Relaxed structures from a DFT study of these cases:
- an O vacancy with added N near the interface of amorphous HfO2 on amorphous InGa3Zn2O8
- an O vacancy near the interface of amorphous HfO2 on amorphous InGa3Zn2O8

They can include metastable forms and reference structures, such as a clean host or a free molecule. Learned potentials proposed many of the starting structures, and made any amorphous part.

A periodic cell (Ga30Hf40In10NO159Zn20, charge +1), relaxed in r2SCAN:
260
Lattice="11 0 0 0 11 0 0 0 25.96" pbc="T T T"
O 6.252 8.421 0.009
Ga 0.853 4.828 0.197
O 0.628 1.335 0.393
Ga 1.797 9.363 0.561
O 4.512 5.731 0.743
O 4.285 10.99 0.661
O 10.269 5.827 0.946
O 0.459 8.111 0.864
O 3.429 8.457 0.917
Zn 4.781 1.885 0.995
In 9.741 2.443 1.098
O 7.706 9.973 1.294
Zn 7.293 0.857 1.699
O 1.827 5.527 1.664
O 7.174 5.858 1.7
Zn 7.075 7.977 1.769
In 9.795 9.805 1.811
O 1.061 10.386 1.949
Ga 1.414 1.308 2.134
O 6.23 2.623 2.141
Zn 5.713 4.572 2.086
Ga 4.501 9.778 2.095
O 3.167 2.039 2.177
Ga 0.51 6.786 2.271
O 9.007 7.783 2.329
O 0.6 3.059 2.369
O 9.341 0.858 2.459
Ga 8.886 5.623 2.53
In 3.468 6.77 2.471
O 8.903 3.733 2.555
Zn 2.634 3.852 2.701
O 5.234 8.085 2.852
O 5.778 0.063 2.973
O 1.716 7.863 3.159
O 4.242 4.907 3.38
O 3.356 10.175 3.491
Zn 7.559 2.871 3.628
O 10.583 5.819 3.558
Zn 4.071 1.021 3.703
Ga 1.512 9.673 3.728
Ga 0.159 4.089 3.875
O 10.308 9.648 3.974
O 1.171 0.782 4.058
O 8.165 6.064 4.284
In 10.084 0.805 4.491
In 9.057 7.962 4.484
Ga 6.751 10.668 4.463
O 1.892 4.295 4.561
Ga 5.455 7.896 4.707
O 7.103 8.904 4.697
O 8.021 1 4.922
O 3.481 6.915 4.871
O 10.241 2.982 5.022
O 6.613 3.567 5.106
O 3.688 2.013 5.245
Ga 3.466 5.062 5.161
Ga 7.21 5.206 5.55
O 1.62 9.347 5.59
O 5.893 6.455 5.725
O 5.869 0.279 5.963
In 1.905 1.284 5.987
Ga 2.768 8.055 6.104
Zn 5.069 2.912 6.17
O 4.579 8.725 6.333
O 10.814 0.351 6.546
O 9.734 7.926 6.451
Ga 7.45 1.153 6.75
Zn 0.007 9.347 6.667
Ga 10.44 3.432 6.788
O 4.074 4.541 6.837
Ga 4.746 10.417 7.103
O 1.054 2.68 7.293
O 7.935 5.223 7.27
O 10.53 5.178 7.285
O 3.036 0.063 7.369
Zn 5.672 7.279 7.41
O 6.31 2.347 7.586
O 9.081 2.355 7.556
Ga 9.115 6.644 7.614
O 2.043 7.462 7.689
O 8.309 10.799 7.769
Ga 9.921 0.681 8.181
Zn 0.951 5.911 8.215
O 7.412 7.687 8.242
O 5.773 10.443 8.615
In 7.678 3.643 8.675
O 0.395 9.837 8.656
Ga 4.238 4.7 8.752
Ga 7.442 9.47 8.842
O 4.561 6.706 8.879
Ga 2.198 10.362 8.855
Zn 1.862 2.648 8.953
Zn 5.48 1.576 9.214
O 3.814 2.901 9.167
O 10.198 6.94 9.208
Ga 2.867 7.429 9.415
O 2.402 5.489 9.539
O 3.46 9.215 9.546
O 6.013 4.677 9.569
O 1.972 0.791 9.951
O 9.939 1.075 10.015
Ga 10.714 8.694 9.991
O 7.175 2.123 10.126
O 8.938 9.396 10.124
In 6.336 6.678 10.187
O 8.876 4.228 10.398
O 6.407 8.867 10.483
O 1.357 7.821 10.582
O 1.221 3.177 10.693
Ga 9.559 5.922 10.683
Ga 4.846 9.924 10.66
O 4.84 0.739 10.812
Ga 8.34 1.029 11.017
Zn 0.505 0.37 11.07
In 3.299 2.014 11.236
O 8.16 6.915 11.215
Ga 1.895 4.877 11.301
Zn 7.335 3.574 11.626
O 0.002 5.292 11.635
O 3.512 4.032 11.747
Ga 7.929 8.872 11.656
In 10.402 3.101 11.827
O 0.077 9.572 11.814
O 5.105 6.66 11.883
O 7.654 10.79 12.192
O 4.457 9.371 12.364
O 8.545 2.239 12.46
Ga 1.14 8.027 12.469
Ga 4.747 5.045 12.554
O 10.977 1.192 12.74
O 2.135 6.294 12.791
O 2.793 0.947 12.956
O 6.218 4.074 13.026
Zn 5.631 8.071 13.172
O 1.076 3.603 13.332
O 10.595 7.402 13.359
O 7.523 8.372 13.358
Zn 10.327 10.372 13.405
Zn 3.41 10.211 13.628
Hf 0.271 5.492 13.793
N 9.445 4.531 14.036
Hf 7.307 0.683 14.104
Hf 1.432 1.818 14.114
O 2.081 8.593 14.061
O 4.257 5.209 14.402
Zn 8.8 7.428 14.395
O 5.629 1.949 14.713
Hf 3.151 6.897 14.705
O 8.898 10.592 14.682
O 4.888 7.91 14.968
O 0.538 10.826 15.031
Hf 5.676 3.946 15.088
O 9.622 5.716 15.087
O 8.343 1.999 15.332
O 6.087 10.545 15.271
O 1.545 5.723 15.377
O 2.885 2.354 15.514
O 3.253 10.495 15.547
O 0.178 2.253 15.728
O 7.24 4.883 15.779
Hf 9.111 3.812 15.953
Hf 9.883 0.748 16.072
Hf 4.52 0.943 16.134
O 7.936 7.816 16.136
Hf 1.516 9.428 16.158
Hf 6.151 8.785 16.433
O 2.677 7.626 16.633
O 10.92 7.924 16.648
O 10.956 4.24 17.033
Hf 1.759 2.971 17.143
O 5.239 3.847 17.057
Hf 0.884 6.233 17.255
O 10.165 10.305 17.459
O 5.885 1.151 17.601
O 5.468 7.123 17.565
Hf 9.108 8.414 17.735
O 9.474 1.833 17.805
O 8.466 4.263 17.835
Hf 6.843 5.549 17.825
O 3.414 1.808 17.891
O 4.929 9.648 17.93
O 7.494 9.665 17.867
O 2.079 10.057 17.893
O 2.232 4.757 18.07
O 0.95 1.785 18.538
Hf 3.707 8.022 18.464
O 8.227 6.801 18.694
Hf 5.209 2.779 18.822
Hf 10.101 3.649 18.954
O 10.791 5.72 18.978
O 1.67 7.427 18.982
Hf 10.059 0.417 19.193
Hf 6.401 10.903 19.204
Hf 2.653 0.452 19.331
O 6.1 4.657 19.457
O 10.154 8.371 19.525
O 3.853 6.415 19.717
O 6.892 2.028 19.773
O 4.598 0.895 19.979
Hf 1.806 5.55 20.03
O 3.228 9.39 20.083
O 8.375 10.763 20.079
O 0.731 10.77 20.167
O 8.914 4.498 20.348
O 9.852 2.051 20.423
O 0.765 3.839 20.371
O 4.132 3.424 20.454
Hf 9.468 6.487 20.491
Hf 0.947 8.75 20.529
O 6.126 9.728 20.907
O 2.345 1.544 21.126
Hf 7.568 3.232 21.246
Hf 4.763 5.289 21.227
O 0.43 6.757 21.297
O 8.043 7.674 21.315
Hf 0.533 2.195 21.544
O 2.681 5.578 21.821
Hf 8.09 9.617 21.792
Hf 4.362 9.026 21.88
O 10.279 9.413 21.927
Hf 4.186 1.991 22.023
O 6.659 4.897 21.998
O 5.284 7.164 22.026
O 2.272 8.434 22.151
O 6.207 2.127 22.481
O 9.148 5.769 22.542
O 4.233 10.944 22.523
O 8.695 2.782 22.88
O 4.26 3.955 22.926
Hf 7.228 6.69 22.98
O 0.488 3.423 23.113
Hf 1.63 6.767 23.126
O 0.425 0.898 23.24
O 7.132 8.735 23.452
O 8.672 10.739 23.461
Hf 10.656 10.119 23.743
Hf 9.684 4.316 23.814
O 3.169 1.698 24.008
O 0.347 8.195 24.004
O 4.249 8.905 24.018
Hf 7.094 2.211 24.391
O 3.085 6.35 24.448
O 0.289 5.77 24.51
O 5.778 5.963 24.473
Hf 3.927 10.845 24.566
O 6.074 0.316 24.681
Hf 1.274 2.153 24.677
Hf 4.138 4.477 24.813
O 8.394 6.734 24.791
O 8.023 3.974 24.973
O 1.918 10.303 24.962
Hf 7.491 9.947 25.131
O 5.428 3 25.407
Hf 10.171 7.339 25.409
Hf 4.621 7.451 25.38
O 10.66 3.481 25.508
O 2.321 3.803 25.478
O 9.597 9.425 25.488
Zn 7.216 5.492 25.804
O 8.209 1.325 25.868

A periodic cell (Ga30Hf40In10NO159Zn20, charge +2, net moment 1 μB), relaxed in r2SCAN:
260
Lattice="11 0 0 0 11 0 0 0 25.96" pbc="T T T"
O 6.32 8.392 0.001
Ga 0.892 4.84 0.207
O 0.641 1.324 0.376
Ga 1.835 9.357 0.558
O 4.544 5.736 0.73
O 4.308 10.983 0.657
O 0.556 8.055 0.828
O 3.474 8.457 0.909
Zn 4.789 1.883 0.99
O 10.3 5.832 0.953
In 9.751 2.436 1.091
O 7.721 9.957 1.324
Zn 7.302 0.847 1.724
O 1.857 5.508 1.69
O 7.203 5.866 1.714
Zn 7.105 7.971 1.786
In 9.809 9.813 1.835
O 1.057 10.367 1.944
Ga 1.42 1.295 2.125
O 6.244 2.618 2.138
Zn 5.734 4.572 2.081
Ga 4.522 9.771 2.093
O 3.175 2.021 2.173
Ga 0.533 6.779 2.28
O 9.061 7.783 2.338
O 0.612 3.037 2.376
O 9.351 0.863 2.473
Ga 8.92 5.613 2.531
In 3.489 6.764 2.461
O 8.926 3.726 2.557
Zn 2.652 3.833 2.703
O 5.251 8.075 2.856
O 5.793 0.054 2.987
O 1.733 7.862 3.166
O 4.261 4.893 3.376
O 3.368 10.162 3.484
Zn 7.576 2.871 3.615
O 10.612 5.801 3.568
Zn 4.073 1.007 3.694
Ga 1.528 9.671 3.734
Ga 0.181 4.069 3.88
O 10.319 9.647 4.004
O 1.189 0.765 4.065
O 8.194 6.053 4.293
In 10.1 0.803 4.502
In 9.077 7.951 4.494
Ga 6.765 10.648 4.474
O 1.915 4.246 4.58
Ga 5.468 7.88 4.706
O 7.116 8.882 4.704
O 3.481 6.886 4.874
O 8.04 0.966 4.95
O 10.259 2.966 5.034
O 6.646 3.547 5.107
O 3.711 1.982 5.25
Ga 3.484 5.039 5.156
Ga 7.224 5.194 5.543
O 1.63 9.336 5.599
O 5.894 6.43 5.715
O 5.892 0.234 5.99
In 1.915 1.305 5.996
Zn 5.101 2.889 6.139
Ga 2.761 8.028 6.096
O 4.575 8.694 6.34
O 9.737 7.914 6.474
O 10.831 0.359 6.57
Zn 0 9.354 6.645
Ga 7.473 1.11 6.77
Ga 10.447 3.403 6.799
O 4.1 4.509 6.837
Ga 4.733 10.387 7.1
O 1.074 2.697 7.326
O 7.912 5.206 7.284
O 10.502 5.153 7.296
O 3.039 0.065 7.381
Zn 5.657 7.244 7.401
O 6.311 2.316 7.579
O 9.105 2.32 7.588
Ga 9.103 6.623 7.62
O 2.035 7.441 7.688
O 8.322 10.783 7.83
Ga 9.956 0.64 8.237
Zn 0.933 5.906 8.184
O 7.396 7.649 8.242
In 7.688 3.603 8.65
O 5.753 10.392 8.63
Ga 4.25 4.671 8.735
O 0.358 9.858 8.666
Ga 7.435 9.425 8.847
O 4.545 6.649 8.878
Ga 2.176 10.368 8.852
Zn 1.811 2.66 9.018
Zn 5.453 1.538 9.176
O 3.784 2.912 9.213
O 10.183 6.9 9.233
Ga 2.846 7.413 9.415
O 3.43 9.198 9.535
O 6.021 4.607 9.618
O 2.349 5.485 9.558
O 1.957 0.803 9.948
Ga 10.691 8.691 9.993
O 9.95 1.076 10.104
O 7.176 2.033 10.075
O 8.916 9.353 10.132
In 6.321 6.637 10.181
O 8.856 4.142 10.415
O 6.407 8.815 10.484
O 1.327 7.825 10.586
Ga 4.854 9.905 10.612
Ga 9.539 5.85 10.672
O 4.848 0.725 10.799
O 1.178 3.17 10.798
Ga 8.287 0.909 10.992
Zn 0.602 0.371 11.19
In 3.316 2.021 11.239
O 8.14 6.836 11.219
Ga 1.837 4.913 11.298
Zn 7.154 3.455 11.517
O 10.904 5.186 11.743
Ga 7.924 8.789 11.674
In 10.285 2.939 11.754
O 0.026 9.599 11.808
O 3.386 4.011 11.871
O 5.064 6.615 11.86
O 7.7 10.688 12.217
O 4.473 9.322 12.31
O 8.377 2.139 12.482
Ga 1.093 8.085 12.459
Ga 4.705 5.015 12.557
O 0.038 1.206 12.847
O 2.042 6.285 12.78
O 2.78 0.885 12.858
O 6.15 3.989 13.004
Zn 5.623 8.02 13.143
O 10.517 7.467 13.309
O 7.507 8.274 13.371
Zn 10.136 10.386 13.365
Zn 3.454 10.148 13.575
Hf 0.188 5.621 13.819
O 0.889 3.478 13.899
O 2.066 8.607 14.014
Hf 7.308 0.828 14.069
N 10.541 3.593 14.061
Hf 1.591 1.326 14.387
O 4.225 5.242 14.392
Zn 8.756 7.405 14.492
Hf 3.111 6.928 14.677
O 8.769 10.671 14.733
O 5.631 1.948 14.804
O 4.837 7.95 14.931
O 0.329 10.649 14.982
Hf 5.576 3.932 15.111
O 9.704 5.835 15.205
O 5.999 10.564 15.182
O 8.355 2.139 15.329
O 1.513 5.788 15.336
O 2.915 10.786 15.363
O 3.004 2.422 15.528
O 7.196 4.952 15.614
Hf 9.051 4.041 15.869
O 0.477 1.883 16.036
Hf 9.801 0.813 16.124
Hf 4.555 0.821 16.213
O 7.893 7.858 16.188
Hf 1.386 9.397 16.205
Hf 6.093 8.85 16.366
O 2.613 7.684 16.585
O 10.869 7.999 16.709
O 10.949 4.169 16.961
O 5.29 3.962 17.09
Hf 1.825 2.955 17.18
Hf 0.785 6.22 17.2
O 4.654 9.803 17.5
O 10.022 10.36 17.505
O 5.937 1.196 17.641
O 5.429 7.229 17.576
O 8.447 4.307 17.718
Hf 6.789 5.633 17.797
Hf 9.013 8.477 17.795
O 3.449 1.818 17.931
O 9.47 1.859 17.873
O 1.975 10.137 17.878
O 2.191 4.832 18.028
O 7.331 9.67 17.951
Hf 3.647 8.098 18.411
O 0.981 1.849 18.689
O 8.178 6.826 18.713
Hf 5.25 2.842 18.833
Hf 10.1 3.654 18.912
O 10.74 5.741 18.909
O 1.639 7.483 18.951
Hf 10.136 0.471 19.24
Hf 6.504 0.048 19.315
Hf 2.677 0.483 19.373
O 6.061 4.774 19.42
O 10.116 8.395 19.546
O 3.827 6.481 19.695
O 6.944 2.114 19.798
O 4.659 0.938 20.003
Hf 1.807 5.619 19.989
O 3.338 9.446 20.01
O 8.434 10.823 20.126
O 8.859 4.505 20.237
O 0.783 10.773 20.212
O 4.169 3.451 20.447
O 0.733 3.927 20.357
O 9.854 2.1 20.479
Hf 9.455 6.469 20.465
Hf 0.903 8.756 20.535
O 6.186 9.778 20.94
O 2.382 1.597 21.142
Hf 4.769 5.332 21.192
Hf 7.655 3.249 21.319
O 0.424 6.769 21.274
O 8.075 7.68 21.325
Hf 0.57 2.29 21.546
O 2.688 5.584 21.785
Hf 8.145 9.619 21.828
Hf 4.395 9.043 21.859
O 10.311 9.433 21.944
Hf 4.224 2.02 22.036
O 6.667 4.898 21.975
O 5.325 7.187 22.013
O 2.312 8.431 22.086
O 6.249 2.132 22.496
O 9.153 5.687 22.454
O 4.235 10.957 22.511
O 4.283 3.98 22.914
O 8.722 2.81 22.969
Hf 7.264 6.67 22.96
O 0.49 3.472 23.136
Hf 1.667 6.771 23.107
O 0.458 0.929 23.227
O 7.244 8.702 23.497
O 8.717 10.753 23.488
Hf 10.706 10.148 23.763
Hf 9.671 4.39 23.904
O 3.194 1.713 24.015
O 0.375 8.203 23.979
O 4.296 8.913 23.999
Hf 7.119 2.194 24.419
O 3.13 6.365 24.419
O 0.342 5.786 24.516
O 5.826 5.965 24.466
Hf 3.946 10.853 24.556
O 6.09 0.3 24.672
Hf 1.289 2.18 24.672
O 8.523 6.537 24.722
Hf 4.167 4.482 24.807
O 1.938 10.291 24.951
O 8.05 3.916 25.09
Hf 7.528 9.966 25.159
O 5.44 2.994 25.405
Hf 10.222 7.352 25.407
Hf 4.666 7.46 25.365
O 10.698 3.494 25.534
O 2.354 3.818 25.48
O 9.634 9.408 25.51
Zn 7.226 5.482 25.82
O 8.223 1.257 25.881

A periodic cell (Ga30Hf40In10NO159Zn20, charge +2, net moment 1 μB), relaxed in r2SCAN:
260
Lattice="11 0 0 0 11 0 0 0 25.96" pbc="T T T"
O 6.256 8.428 0.005
Ga 0.856 4.824 0.209
O 0.629 1.334 0.396
Ga 1.801 9.363 0.564
O 4.519 5.727 0.743
O 4.289 10.992 0.66
O 10.274 5.824 0.946
O 0.463 8.113 0.867
O 3.433 8.458 0.918
Zn 4.789 1.885 1.002
In 9.745 2.446 1.099
O 7.714 9.976 1.288
Zn 7.299 0.858 1.697
O 1.833 5.532 1.669
O 7.178 5.861 1.7
Zn 7.082 7.98 1.764
In 9.803 9.81 1.808
O 1.067 10.389 1.949
Ga 1.42 1.312 2.134
O 6.239 2.625 2.141
Zn 5.721 4.574 2.093
Ga 4.506 9.779 2.095
O 3.172 2.041 2.177
Ga 0.516 6.792 2.276
O 9.014 7.787 2.322
O 0.608 3.068 2.36
O 9.342 0.862 2.456
Ga 8.89 5.627 2.529
In 3.471 6.774 2.475
O 8.911 3.738 2.557
Zn 2.643 3.853 2.705
O 5.24 8.087 2.848
O 5.783 0.064 2.967
O 1.72 7.869 3.163
O 4.247 4.911 3.383
O 3.362 10.176 3.494
Zn 7.569 2.87 3.627
O 10.586 5.826 3.56
Zn 4.076 1.022 3.7
Ga 1.517 9.68 3.726
Ga 0.163 4.094 3.867
O 10.312 9.655 3.974
O 1.172 0.788 4.053
O 8.167 6.074 4.281
In 10.084 0.81 4.484
In 9.06 7.97 4.475
Ga 6.755 10.672 4.457
O 1.893 4.295 4.566
Ga 5.46 7.904 4.701
O 7.106 8.91 4.698
O 8.022 1.008 4.914
O 3.479 6.919 4.872
O 10.247 2.984 5.014
O 6.624 3.569 5.106
O 3.688 2.02 5.236
Ga 3.466 5.069 5.16
Ga 7.206 5.216 5.538
O 1.624 9.365 5.592
O 5.886 6.46 5.72
O 5.869 0.287 5.954
In 1.904 1.302 5.976
Ga 2.77 8.069 6.094
Zn 5.071 2.92 6.151
O 4.58 8.734 6.332
O 9.733 7.94 6.446
O 10.812 0.362 6.546
Ga 7.444 1.169 6.736
Zn 0.003 9.363 6.655
Ga 10.44 3.44 6.775
O 4.073 4.542 6.84
Ga 4.743 10.43 7.09
O 1.052 2.69 7.292
O 7.92 5.244 7.266
O 10.518 5.186 7.275
O 3.039 0.086 7.368
Zn 5.67 7.289 7.402
O 9.074 2.369 7.541
O 6.297 2.356 7.579
Ga 9.105 6.659 7.597
O 2.047 7.478 7.685
O 8.298 10.818 7.767
Ga 9.91 0.701 8.169
Zn 0.958 5.926 8.159
O 7.405 7.701 8.242
In 7.671 3.653 8.646
O 5.757 10.457 8.617
Ga 4.25 4.708 8.742
O 0.398 9.846 8.66
Ga 7.432 9.486 8.829
Ga 2.199 10.374 8.842
Zn 1.879 2.644 8.938
O 4.563 6.708 8.878
Zn 5.469 1.574 9.205
O 3.817 2.921 9.194
O 10.195 6.955 9.188
Ga 2.864 7.44 9.411
O 2.397 5.504 9.518
O 6.018 4.676 9.598
O 3.449 9.223 9.553
O 1.98 0.798 9.952
O 9.94 1.096 10.008
Ga 10.707 8.69 9.971
O 7.171 2.121 10.099
O 8.933 9.409 10.113
In 6.328 6.69 10.187
O 8.879 4.236 10.361
O 6.395 8.878 10.48
Ga 9.549 5.93 10.641
O 1.349 7.819 10.597
O 1.218 3.193 10.677
Ga 4.836 9.94 10.656
O 4.843 0.755 10.827
Zn 0.503 0.349 11.04
Ga 8.336 1.046 11.01
In 3.297 2.026 11.246
Ga 1.879 4.897 11.246
O 8.16 6.919 11.213
Zn 7.274 3.563 11.56
O 10.985 5.314 11.628
Ga 7.919 8.882 11.633
In 10.389 3.085 11.739
O 3.459 4.045 11.801
O 0.05 9.559 11.819
O 5.079 6.665 11.881
O 7.665 10.807 12.19
O 8.544 2.29 12.424
O 4.446 9.391 12.366
Ga 1.123 8.061 12.478
Ga 4.737 5.049 12.56
O 10.956 1.179 12.7
O 2.095 6.304 12.81
O 2.755 0.967 12.961
O 6.225 4.089 13.015
Zn 5.613 8.079 13.16
O 7.499 8.401 13.336
O 0.94 3.595 13.365
O 10.564 7.407 13.423
Zn 10.275 10.416 13.361
Zn 3.395 10.233 13.624
Hf 0.324 5.515 13.76
Hf 7.257 0.643 14.11
Hf 1.366 1.794 14.12
N 9.395 4.553 14.119
O 2.069 8.593 14.067
O 4.268 5.215 14.418
Zn 8.884 7.661 14.41
O 5.589 1.94 14.698
Hf 3.161 6.907 14.724
O 8.876 10.535 14.671
O 4.893 7.912 14.968
O 0.531 10.848 15.03
Hf 5.696 3.938 15.083
O 9.701 5.501 15.122
O 6.062 10.527 15.278
O 8.279 1.927 15.351
O 1.54 5.721 15.38
O 2.806 2.327 15.521
O 3.24 10.49 15.547
O 0.041 2.284 15.679
O 7.282 4.823 15.807
Hf 9.853 0.692 16.058
Hf 4.493 0.948 16.14
Hf 9.104 3.667 16.104
O 7.978 7.801 16.105
Hf 1.511 9.433 16.168
Hf 6.162 8.766 16.439
O 2.678 7.625 16.639
O 10.915 7.893 16.644
O 5.231 3.819 17.043
O 10.961 4.213 17.089
Hf 1.748 2.97 17.161
Hf 0.905 6.226 17.283
O 10.198 10.283 17.455
O 5.871 1.133 17.593
O 5.485 7.099 17.551
O 9.46 1.838 17.771
Hf 6.841 5.53 17.836
Hf 9.123 8.39 17.754
O 7.513 9.649 17.849
O 3.403 1.806 17.897
O 8.452 4.203 17.893
O 4.946 9.617 17.929
O 2.089 10.053 17.893
O 2.25 4.748 18.073
O 0.927 1.769 18.527
Hf 3.715 8.011 18.479
O 8.238 6.772 18.681
Hf 5.207 2.764 18.828
Hf 10.14 3.647 19.016
O 10.807 5.711 19.002
O 1.681 7.417 18.987
Hf 10.077 0.421 19.179
Hf 6.413 10.896 19.203
Hf 2.666 0.437 19.345
O 6.104 4.64 19.458
O 10.164 8.351 19.529
O 3.864 6.404 19.719
O 6.897 2.013 19.765
O 4.607 0.883 19.969
Hf 1.824 5.544 20.052
O 3.237 9.385 20.082
O 8.397 10.752 20.06
O 0.733 10.762 20.165
O 9.87 2.039 20.425
O 0.796 3.82 20.382
O 8.935 4.494 20.381
O 4.14 3.416 20.463
Hf 9.48 6.484 20.52
Hf 0.951 8.745 20.55
O 6.139 9.729 20.9
O 2.355 1.531 21.125
Hf 4.772 5.283 21.248
Hf 7.562 3.224 21.252
O 0.445 6.746 21.308
O 8.046 7.671 21.309
Hf 0.545 2.167 21.566
O 2.696 5.577 21.835
Hf 8.103 9.615 21.789
Hf 4.375 9.024 21.891
O 10.298 9.398 21.929
Hf 4.191 1.991 22.04
O 6.671 4.896 22
O 5.291 7.162 22.026
O 2.283 8.43 22.153
O 6.213 2.125 22.478
O 4.246 10.944 22.525
O 9.159 5.785 22.562
O 8.703 2.78 22.873
O 4.272 3.955 22.935
Hf 7.233 6.695 22.993
O 0.503 3.415 23.113
Hf 1.64 6.765 23.146
O 0.438 0.89 23.246
O 7.131 8.74 23.439
O 8.688 10.731 23.453
Hf 9.697 4.308 23.812
Hf 10.669 10.11 23.753
O 3.177 1.696 24.007
O 0.36 8.19 24.012
O 4.253 8.901 24.019
Hf 7.099 2.213 24.398
O 0.293 5.765 24.513
O 5.785 5.965 24.473
O 3.092 6.348 24.458
Hf 3.934 10.841 24.571
O 6.083 0.316 24.68
Hf 1.284 2.152 24.688
Hf 4.146 4.478 24.829
O 8.388 6.759 24.804
O 8.032 3.981 24.964
O 1.921 10.303 24.962
Hf 7.5 9.948 25.129
O 5.437 2.999 25.411
Hf 10.175 7.335 25.416
Hf 4.628 7.451 25.39
O 10.666 3.478 25.505
O 2.327 3.8 25.486
O 9.608 9.427 25.486
Zn 7.225 5.492 25.806
O 8.217 1.329 25.863
